Relaxed structures: P-3m1 Sc2C(0001) on P63/mmc V2AlC(0001)

3 cells of Sc2C(0001) on 4 of V2AlC(0001), with [01-10] along [11-20]; the film is strained by +0.1% and +0.1% in the plane and +0.3% along its normal. The learned potential PET-MAD placed the film on the substrate, for up to three pairs of terminations. DFT then relaxed up to 6 Å on each side of the interface, with the rest of the substrate held and the rest of the film rigid, and the same atoms of each slab alone.

The interface (8 Al, 17 C, 18 Sc and 16 V atoms), relaxed in r2SCAN+rVV10:
59
Lattice="5.7595 0 0 -2.8797 4.9878 0 0 0 40.32" pbc="T T F"
Al 0.002 1.667 6.568
Al 2.881 1.667 6.568
Al -1.438 4.161 6.568
Al 1.441 4.161 6.568
V 1.441 0.833 8.773
V 4.32 0.833 8.773
V 0.001 3.327 8.773
V 2.881 3.327 8.773
C 0 0.004 9.896
C 2.88 0.004 9.896
C -1.44 2.497 9.896
C 1.44 2.497 9.896
V 0 1.665 11.028
V 2.88 1.665 11.028
V -1.44 4.159 11.028
V 1.44 4.159 11.028
Al 1.44 0.831 13.177
Al 4.32 0.831 13.177
Al 0 3.325 13.177
Al 2.88 3.325 13.177
V 0.001 1.659 15.335
V 2.88 1.665 15.331
V -1.436 4.162 15.333
V 1.442 4.157 15.325
C 2.885 0.01 16.464
C -1.433 2.496 16.469
C 1.434 2.487 16.461
C -2.869 4.982 16.47
V 2.867 3.299 17.545
V 1.449 0.831 17.599
V 4.347 0.829 17.553
V 0.005 3.35 17.554
Sc 3.281 0.69 20.268
Sc 0.386 2.35 20.267
Sc 3.274 4.008 20.275
C 1.356 0.689 21.498
C 4.234 2.35 21.532
C 1.355 4.013 21.533
Sc 5.197 0.686 22.723
Sc 2.31 2.346 22.724
Sc -0.564 4.015 22.722
Sc 3.228 0.603 25.927
Sc 0.349 2.265 25.927
Sc 3.228 3.928 25.927
C 1.308 0.602 27.162
C 4.187 2.265 27.162
C 1.308 3.927 27.162
Sc 5.146 0.605 28.394
Sc 2.267 2.268 28.394
Sc -0.613 3.931 28.394
Sc 3.242 0.566 31.41
Sc 0.362 2.229 31.41
Sc 3.242 3.891 31.41
C 1.319 0.565 32.68
C 4.199 2.228 32.68
C 1.32 3.89 32.68
Sc 5.16 0.567 33.841
Sc 2.281 2.23 33.841
Sc -0.599 3.893 33.841

The strained slab of P-3m1 Sc2C(0001) alone (9 C and 18 Sc atoms), relaxed in r2SCAN+rVV10:
27
Lattice="5.7595 0 0 -2.8797 4.9878 0 0 0 26.88" pbc="T T F"
Sc 5.234 0.617 6.787
Sc 2.354 2.28 6.787
Sc -0.526 3.943 6.787
C 3.312 0.617 7.879
C 0.433 2.28 7.879
C 3.312 3.942 7.879
Sc 1.39 0.621 9.211
Sc 4.27 2.284 9.211
Sc 1.39 3.946 9.211
Sc 3.265 0.663 12.182
Sc 0.385 2.326 12.182
Sc 3.265 3.988 12.182
C 1.344 0.662 13.417
C 4.224 2.325 13.417
C 1.344 3.988 13.417
Sc 5.183 0.666 14.649
Sc 2.303 2.328 14.649
Sc -0.577 3.991 14.649
Sc 3.279 0.626 17.665
Sc 0.399 2.289 17.665
Sc 3.279 3.952 17.665
C 1.356 0.625 18.935
C 4.236 2.288 18.935
C 1.356 3.951 18.935
Sc 5.197 0.628 20.096
Sc 2.317 2.29 20.096
Sc -0.563 3.953 20.096

The interface (8 Al, 17 C, 18 Sc and 16 V atoms), relaxed in r2SCAN+rVV10:
59
Lattice="5.7595 0 0 -2.8797 4.9878 0 0 0 40.32" pbc="T T F"
V -0.001 1.661 6.664
V 2.879 1.661 6.664
V -1.441 4.155 6.664
V 1.439 4.155 6.664
C -1.44 2.493 7.728
C 1.44 2.493 7.728
C -2.879 4.987 7.728
C 0 4.987 7.728
V 1.442 0.831 8.863
V 4.322 0.831 8.863
V 0.002 3.325 8.863
V 2.882 3.325 8.863
Al 0 1.663 11.014
Al 2.88 1.663 11.014
Al -1.44 4.157 11.014
Al 1.44 4.157 11.014
V 1.442 0.829 13.163
V 4.316 0.828 13.162
V -0.001 3.327 13.163
V 2.879 3.324 13.168
C 1.431 2.508 14.294
C 4.31 2.478 14.294
C -2.863 4.985 14.293
C 0 4.987 14.303
V -0.001 1.659 15.392
V 2.842 1.666 15.419
V -1.423 4.121 15.417
V 1.462 4.185 15.417
Al 1.331 0.66 17.569
Al 4.22 1.011 17.571
Al 0.201 3.312 17.565
Al 2.879 3.327 17.645
Sc 1.962 1.704 20.192
Sc -1.017 3.341 20.192
Sc 1.934 4.93 20.193
C 2.881 0 21.437
C 0.001 1.662 21.421
C 2.88 3.325 21.489
Sc 0.964 0.021 22.64
Sc 3.855 1.647 22.639
Sc 0.938 3.318 22.64
Sc 1.86 1.637 25.854
Sc -1.02 3.3 25.854
Sc 1.86 4.963 25.854
C -0.061 1.637 27.089
C 2.819 3.299 27.089
C -0.061 4.962 27.089
Sc 3.777 1.64 28.321
Sc 0.898 3.303 28.321
Sc -1.982 4.965 28.321
Sc 1.873 1.601 31.337
Sc -1.006 3.263 31.337
Sc 1.873 4.926 31.337
C -0.049 1.6 32.607
C 2.83 3.262 32.607
C -0.049 4.925 32.607
Sc 3.792 1.602 33.768
Sc 0.912 3.265 33.768
Sc -1.968 4.927 33.768
